Relaxed surfaces of Mn2Ni2Sn3 (Pnma)

Miller indices refer to the conventional cell with roughly a = 7.3 Å, b = 5.3 Å, c = 12.6 Å. A slab's termination, or an adsorbate's site, needn't be the most stable one. Unless it was free, the lattice is the bulk crystal's, which may come from another functional.

A (001) slab (8 Mn, 8 Ni and 12 Sn atoms, net moment 0.1 μB), relaxed in r2SCAN with the first 10 atoms held:
28
Lattice="5.3632 0 0 0 7.186 0 0 0 25.006" pbc="T T F"
Sn 1.341 5.599 11.117
Mn 1.341 1.11 11.386
Ni 0.045 3.368 11.487
Ni 2.636 3.368 11.487
Sn 4.022 1.115 11.617
Sn 4.022 4.689 13.389
Ni 0.055 6.98 13.468
Ni 2.626 6.98 13.468
Mn 1.341 4.725 13.551
Sn 1.341 2.049 13.812
Sn 1.341 5.926 7.091
Mn 4.022 6.036 7.086
Sn 4.022 1.67 7.344
Ni 2.772 3.872 7.54
Ni 5.272 3.872 7.54
Sn 1.341 2.553 9.125
Mn 2.696 0.016 9.277
Mn 5.349 0.016 9.277
Sn 4.022 4.618 9.66
Sn 4.022 1.071 15.269
Mn 0.004 3.598 15.748
Mn 2.677 3.598 15.748
Sn 1.341 6.175 15.805
Ni 2.759 0.33 17.393
Ni 5.285 0.33 17.393
Sn 4.022 5.328 17.59
Sn 1.341 2.368 17.919
Mn 4.022 2.476 17.89

A (001) slab (8 Mn, 8 Ni and 12 Sn atoms, net moment 1.4 μB), relaxed in r2SCAN with the first 9 atoms held:
28
Lattice="5.3632 0 0 0 7.186 0 0 0 25.2359" pbc="T T F"
Sn 4.022 0.983 11.372
Mn 0.012 3.586 11.656
Mn 2.669 3.586 11.656
Sn 1.341 6.233 11.847
Sn 4.022 5.18 13.389
Mn 4.022 2.483 13.658
Ni 2.727 0.224 13.758
Ni 5.318 0.224 13.758
Sn 1.341 2.478 13.889
Sn 1.341 5.46 6.99
Mn 1.341 1.003 7.274
Sn 4.022 1.166 7.69
Ni 0.101 3.274 7.843
Ni 2.581 3.274 7.843
Sn 4.022 4.754 9.366
Ni 0.051 6.982 9.486
Ni 2.631 6.982 9.486
Mn 1.341 4.746 9.553
Sn 1.341 2.009 9.833
Ni 2.744 3.865 15.653
Ni 5.301 3.865 15.653
Sn 1.341 6.112 15.682
Mn 4.022 6.168 15.802
Sn 4.022 1.646 16.158
Sn 1.341 2.709 17.608
Mn 0.012 0.014 18.007
Mn 2.67 0.014 18.007
Sn 4.022 4.539 18.035

A (101) slab (16 Mn, 16 Ni and 24 Sn atoms, net moment 0.6 μB), relaxed in r2SCAN with the first 18 atoms held:
56
Lattice="5.3632 0 0 0 14.4158 0 0 0 25.2971" pbc="T T F"
Ni 0.055 7.166 11.401
Ni 2.626 7.166 11.401
Mn 1.341 9.627 11.504
Sn 4.022 9.429 11.624
Sn 1.341 12.356 11.665
Ni 2.737 0.164 11.758
Ni 5.308 0.164 11.758
Sn 4.022 2.89 11.784
Sn 1.341 4.751 11.928
Sn 4.022 6.128 13.37
Sn 1.341 7.992 13.528
Ni 0.045 10.666 13.512
Ni 2.636 10.666 13.512
Sn 4.022 12.909 13.581
Sn 1.341 1.375 13.704
Mn 4.022 1.216 13.754
Ni 2.727 3.682 13.901
Ni 5.318 3.682 13.901
Sn 4.022 2.248 7.113
Sn 1.341 4.603 7.08
Mn 4.022 12.109 7.314
Sn 4.022 9.117 7.42
Sn 1.341 12.361 7.492
Ni 2.683 6.873 7.576
Ni 5.361 6.873 7.576
Ni 2.809 14.382 7.923
Ni 5.236 14.382 7.923
Sn 1.341 8.519 8.962
Mn 0.014 3.545 9.397
Mn 2.668 3.545 9.397
Mn 1.341 5.938 9.481
Mn 2.699 10.796 9.465
Mn 5.346 10.796 9.465
Sn 4.022 5.994 9.555
Sn 1.341 1.091 9.699
Mn 4.022 1.265 9.677
Sn 4.022 13.088 10.015
Sn 1.341 12.157 15.25
Mn 1.341 9.587 15.622
Sn 4.022 9.695 15.568
Sn 1.341 4.783 15.762
Mn 4.022 4.926 15.788
Mn 2.692 0.003 15.874
Mn 5.353 0.003 15.874
Mn 2.688 7.23 15.986
Mn 5.357 7.23 15.986
Sn 4.022 2.313 16.3
Ni 0.116 10.879 17.354
Ni 2.565 10.879 17.354
Ni 2.686 3.942 17.719
Ni 5.359 3.942 17.719
Sn 4.022 12.885 17.818
Sn 1.341 1.695 17.894
Mn 1.341 13.145 17.973
Sn 1.341 8.667 18.16
Sn 4.022 6.133 18.316

A (100) slab (16 Mn, 16 Ni and 24 Sn atoms), relaxed in r2SCAN:
56
Lattice="5.3632 0 0 0 12.497 0 0 0 28.2337" pbc="T T F"
Sn 1.341 10.057 7.105
Mn 4.022 2.531 7.527
Sn 1.341 2.347 7.699
Sn 1.341 6.113 8.084
Mn 0.006 12.458 8.441
Mn 2.675 12.458 8.441
Ni 0.069 8.355 8.686
Ni 2.613 8.355 8.686
Ni 2.724 4.111 9.082
Ni 5.321 4.111 9.082
Sn 4.022 6.429 9.69
Sn 4.022 10.278 9.721
Mn 1.341 10.546 9.791
Sn 4.022 1.73 10.196
Sn 1.341 8.148 10.89
Sn 1.341 0.246 11.296
Sn 1.341 3.954 11.299
Mn 4.022 4.153 11.265
Ni 0.032 10.347 12.052
Ni 2.649 10.347 12.052
Mn 0.004 6.21 12.323
Mn 2.678 6.21 12.323
Ni 2.744 2.081 12.495
Ni 5.301 2.081 12.495
Sn 4.022 12.249 13.237
Sn 4.022 8.463 13.436
Mn 1.341 8.269 13.518
Sn 4.022 4.49 13.959
Sn 1.341 10.739 14.274
Mn 4.022 2.021 14.715
Sn 1.341 2.214 14.797
Sn 1.341 6 14.996
Ni 0.062 8.329 15.738
Ni 2.619 8.329 15.738
Mn 2.685 12.458 15.91
Mn 5.359 12.458 15.91
Ni 2.714 4.099 16.181
Ni 5.331 4.099 16.181
Sn 4.022 6.495 16.937
Sn 4.022 10.203 16.934
Mn 1.341 10.402 16.969
Sn 4.022 1.9 17.343
Sn 1.341 7.979 18.037
Mn 4.022 4.298 18.443
Sn 1.341 0.18 18.543
Sn 1.341 4.03 18.513
Ni 0.042 10.36 19.152
Ni 2.64 10.36 19.152
Ni 2.75 2.106 19.547
Ni 5.294 2.106 19.547
Mn 2.688 6.209 19.792
Mn 5.357 6.209 19.792
Sn 4.022 12.362 20.149
Sn 4.022 8.595 20.535
Mn 1.341 8.78 20.707
Sn 4.022 3.809 21.129

A (103) slab (24 Mn, 24 Ni and 36 Sn atoms, net moment 1.4 μB), relaxed in r2SCAN with the first 35 atoms held:
84
Lattice="5.3632 0 0 0 24.9182 0 0 0 25.3265" pbc="T T F"
Sn 1.341 14.87 10.553
Sn 1.341 18.864 10.602
Sn 1.341 5.806 10.744
Mn 4.022 18.752 10.724
Mn 4.022 22.965 10.665
Sn 1.341 22.845 10.862
Sn 1.341 2.199 10.979
Sn 4.022 4.112 11.539
Sn 4.022 8.302 11.701
Sn 4.022 0.515 11.784
Mn 1.341 12.426 11.778
Mn 1.341 8.251 11.86
Sn 4.022 16.307 11.935
Sn 4.022 12.315 11.98
Sn 4.022 20.936 12.292
Ni 0.055 10.244 12.919
Ni 2.626 10.244 12.919
Ni 0.045 14.33 12.998
Ni 2.636 14.33 12.998
Mn 0.012 6.222 13.089
Mn 2.669 6.222 13.089
Mn 2.694 18.694 13.097
Mn 5.351 18.694 13.097
Ni 2.737 23.06 13.125
Ni 5.308 23.06 13.125
Ni 2.727 2.259 13.223
Ni 5.318 2.259 13.223
Sn 1.341 16.445 13.796
Sn 1.341 0.163 14.206
Sn 1.341 21.087 14.156
Mn 4.022 0.05 14.328
Mn 4.022 4.264 14.269
Sn 1.341 12.023 14.348
Sn 1.341 4.143 14.466
Sn 1.341 8.416 14.583
Sn 1.341 24.094 7.132
Sn 4.022 22.566 7.969
Mn 1.341 2.199 8.121
Mn 1.341 5.998 8.054
Sn 4.022 19.32 8.084
Sn 4.022 2.143 8.195
Sn 4.022 6.065 8.364
Sn 4.022 9.932 8.51
Sn 4.022 14.934 8.65
Mn 0.018 0.003 9.425
Mn 2.663 0.003 9.425
Ni 0.05 4.027 9.367
Ni 2.632 4.027 9.367
Mn 2.725 12.506 9.413
Mn 5.32 12.506 9.413
Ni 0.052 7.936 9.533
Ni 2.629 7.936 9.533
Ni 2.743 16.846 9.74
Ni 5.302 16.846 9.74
Ni 2.768 20.895 9.867
Ni 5.277 20.895 9.867
Sn 1.341 10.175 10.044
Sn 4.022 10.335 15.18
Sn 4.022 14.352 15.279
Sn 4.022 6.681 15.42
Mn 1.341 14.394 15.413
Sn 4.022 22.605 15.583
Sn 4.022 18.536 15.731
Mn 1.341 18.531 15.806
Sn 4.022 2.291 16.074
Ni 0.032 16.383 16.157
Ni 2.65 16.383 16.157
Ni 0.05 20.626 16.298
Ni 2.632 20.626 16.298
Ni 2.749 4.54 16.615
Ni 5.296 4.54 16.615
Ni 2.714 8.441 16.764
Ni 5.331 8.441 16.764
Mn 0.033 24.892 16.775
Mn 2.649 24.892 16.775
Mn 0.009 12.446 16.899
Mn 2.673 12.446 16.899
Sn 1.341 22.446 17.489
Sn 1.341 2.553 17.624
Sn 1.341 6.385 17.803
Sn 1.341 10.235 18.007
Mn 4.022 10.207 18.025
Sn 1.341 15.067 17.982
Mn 4.022 6.559 18.109

A (102) slab (24 Mn, 24 Ni and 36 Sn atoms, net moment 0.8 μB), relaxed in r2SCAN with the first 37 atoms held:
84
Lattice="5.3632 0 0 0 19.0454 0 0 0 29.532" pbc="T T F"
Ni 0.055 5.347 11.674
Ni 2.626 5.347 11.674
Sn 4.022 11.487 11.855
Mn 4.022 18.264 11.868
Sn 1.341 18.109 12.039
Ni 0.045 9.344 12.524
Ni 2.636 9.344 12.524
Sn 1.341 3.236 12.962
Sn 4.022 15.964 13.082
Sn 4.022 1.431 13.434
Sn 1.341 6.823 13.414
Mn 2.694 13.61 13.447
Mn 5.351 13.61 13.447
Sn 1.341 11.269 13.709
Sn 4.022 5.01 13.874
Ni 2.737 17.892 14.302
Ni 5.308 17.892 14.302
Sn 4.022 9.093 14.826
Sn 1.341 15.76 14.941
Mn 1.341 9.013 14.972
Ni 2.727 2.871 15.177
Ni 5.318 2.871 15.177
Sn 1.341 0.627 15.745
Mn 1.341 13.128 15.682
Mn 4.022 0.493 15.844
Mn 0.012 6.787 15.795
Mn 2.669 6.787 15.795
Sn 4.022 12.98 15.859
Ni 0.055 10.769 16.389
Ni 2.626 10.769 16.389
Mn 4.022 4.642 16.583
Sn 4.022 16.909 16.57
Sn 1.341 4.486 16.754
Ni 0.045 14.767 17.24
Ni 2.636 14.767 17.24
Sn 1.341 8.659 17.677
Sn 4.022 2.341 17.797
Sn 4.022 5.843 7.316
Ni 0.02 3.786 8.149
Ni 2.662 3.786 8.149
Sn 4.022 10.722 8.341
Sn 1.341 1.472 8.459
Sn 4.022 15.679 8.509
Mn 2.729 8.204 8.586
Mn 5.316 8.204 8.586
Sn 1.341 5.848 8.833
Sn 4.022 18.601 9.117
Ni 2.735 12.325 9.817
Ni 5.31 12.325 9.817
Sn 1.341 10.238 10.163
Mn 1.341 3.599 10.257
Sn 4.022 3.658 10.291
Ni 2.757 16.419 10.697
Ni 5.287 16.419 10.697
Sn 1.341 14.275 10.765
Mn 1.341 7.654 10.895
Mn 4.022 14.182 10.919
Mn 0.02 1.31 10.992
Mn 2.662 1.31 10.992
Sn 4.022 7.586 11.098
Mn 2.695 0.015 18.243
Mn 5.35 0.015 18.243
Sn 4.022 6.777 18.168
Sn 1.341 12.166 18.163
Sn 1.341 16.716 18.393
Sn 4.022 10.405 18.631
Ni 2.756 4.396 18.933
Ni 5.289 4.396 18.933
Sn 4.022 14.425 19.512
Sn 1.341 2.267 19.603
Mn 1.341 14.373 19.568
Ni 2.713 8.24 19.822
Ni 5.332 8.24 19.822
Sn 1.341 6.015 20.424
Sn 4.022 18.28 20.6
Mn 1.341 18.527 20.638
Mn 0.006 12.184 20.717
Mn 2.676 12.184 20.717
Mn 4.022 6.09 20.769
Ni 0.099 16.198 20.756
Ni 2.582 16.198 20.756
Sn 1.341 9.788 21.37
Mn 4.022 9.756 21.39
Sn 1.341 14.427 22.235
